Relaxed structures from a DFT study of the reaction Si3H8* → SiH3SiHSiH3* + H* on Ru/Si-terminated CsCl-type RuSi(110) precovered with 1.2 dmbd per nm²

They can include metastable forms and reference structures, such as a clean host or a free molecule. Learned potentials proposed many of the starting structures, and made any amorphous part.

A slab (C12H20Ru56Si56), relaxed in rev-vdW-DF2 with the first 56 atoms held:
144
Lattice="14.3579 0 0 -4.786 11.8446 0 0 0 22.5" pbc="T T F"
Si 3.59 0 6
Si 10.768 0 6
Ru 1.196 0.846 6
Ru 8.375 0.846 6
Si 5.982 1.692 6
Si 13.161 1.692 6
Ru 3.59 2.538 6
Ru 10.768 2.538 6
Si 1.196 3.384 6
Si 8.375 3.384 6
Ru -1.196 4.23 6
Ru 5.982 4.23 6
Si 3.59 5.076 6
Si 10.768 5.076 6
Ru 1.196 5.922 6
Ru 8.375 5.922 6
Si -1.196 6.768 6
Si 5.982 6.768 6
Ru 3.59 7.614 6
Ru 10.768 7.614 6
Si 1.197 8.46 6
Si 8.375 8.46 6
Ru -1.196 9.306 6
Ru 5.982 9.306 6
Si -3.59 10.152 6
Si 3.59 10.152 6
Ru 1.197 10.999 6
Ru 8.375 10.999 6
Si 0 0 8.072
Si 7.179 0 8.072
Ru 4.786 0.846 8.072
Ru 11.965 0.846 8.072
Si 2.393 1.692 8.072
Si 9.572 1.692 8.072
Ru 0 2.538 8.072
Ru 7.179 2.538 8.072
Si 4.786 3.384 8.072
Si 11.965 3.384 8.072
Ru 2.393 4.23 8.072
Ru 9.572 4.23 8.072
Si 0 5.076 8.072
Si 7.179 5.076 8.072
Ru -2.393 5.922 8.072
Ru 4.786 5.922 8.072
Si 2.393 6.768 8.072
Si 9.572 6.768 8.072
Ru 0 7.614 8.072
Ru 7.179 7.614 8.072
Si -2.393 8.46 8.072
Si 4.786 8.46 8.072
Ru 2.393 9.306 8.072
Ru 9.572 9.306 8.072
Si 0 10.152 8.072
Si 7.179 10.152 8.072
Ru -2.393 10.999 8.072
Ru 4.786 10.999 8.072
Ru 8.419 0.811 10.134
Ru 1.158 0.868 10.123
Ru 3.541 2.58 10.118
Ru 10.768 2.552 10.087
Ru -1.157 4.182 10.131
Ru 5.963 4.221 10.072
Ru 1.233 5.885 10.137
Ru 8.378 5.909 10.077
Ru 10.765 7.628 10.081
Ru 3.55 7.656 10.129
Ru -1.18 9.323 10.064
Ru 5.955 9.345 10.121
Ru 1.249 10.957 10.127
Ru 8.362 11.005 10.098
Si 10.78 0.003 10.197
Si 5.981 1.706 10.165
Si 13.155 1.685 10.2
Si 8.372 3.401 10.181
Si 3.596 5.071 10.216
Si 10.758 5.083 10.18
Si -1.208 6.785 10.161
Si 5.996 6.755 10.159
Si 1.192 8.461 10.214
Si 8.383 8.456 10.177
Si -3.586 10.139 10.179
Si -1.196 11.832 10.164
Si 1.192 3.382 10.27
Si 3.596 10.153 10.274
Ru 4.785 0.848 12.081
Ru 11.944 0.877 12.135
Ru 7.18 2.557 12.106
Ru 9.567 4.244 12.131
Ru -2.394 5.929 12.099
Ru 4.824 5.936 12.109
Ru -0.047 7.619 12.11
Ru 7.197 7.596 12.102
Ru 9.565 9.312 12.124
Ru -2.393 10.968 12.109
Si 7.152 0.052 12.176
Si 2.424 1.628 12.151
Si 9.56 1.72 12.23
Si 4.81 3.393 12.241
Si 11.953 3.408 12.232
Si -0.036 5.112 12.197
Si 2.388 6.777 12.214
Si 4.839 8.419 12.172
Si -0.019 10.153 12.224
Si 9.565 11.817 12.242
Ru 0.028 2.505 12.339
Ru 2.382 4.22 12.343
Si 7.201 5.089 12.342
Si 9.583 6.774 12.309
Si 7.196 10.14 12.251
Ru 4.806 10.976 12.339
Si -2.434 8.432 12.353
Ru 2.421 9.315 12.357
C 0.877 2.459 14.545
C -0.417 3.035 14.478
C 2.058 4.722 14.509
C 1.977 9.918 14.483
C 4.456 11.606 14.471
H 8.299 0.295 14.603
C 2.118 3.31 14.556
H -0.567 4.107 14.62
C 3.27 9.348 14.563
C 4.516 10.192 14.554
H 1.825 10.994 14.594
H 1.115 5.25 14.664
H 1.792 0.468 14.81
H 3.645 1.731 14.779
H 4.161 7.353 14.844
H 6.029 8.612 14.839
H 10.105 0.312 14.854
H 13.114 2.43 14.861
H 2.933 5.254 14.887
H 1.147 9.322 14.871
H 0.045 0.547 15.116
H 4.208 3.383 15.108
H 6.599 10.268 15.126
C 0.988 1.102 15.213
C 3.349 2.703 15.2
H 2.414 7.475 15.183
C 5.735 9.597 15.23
C 3.374 8.003 15.254
H 1.186 1.248 16.29
H 3.147 2.555 16.276
H 3.596 8.162 16.324
H 5.526 9.479 16.308
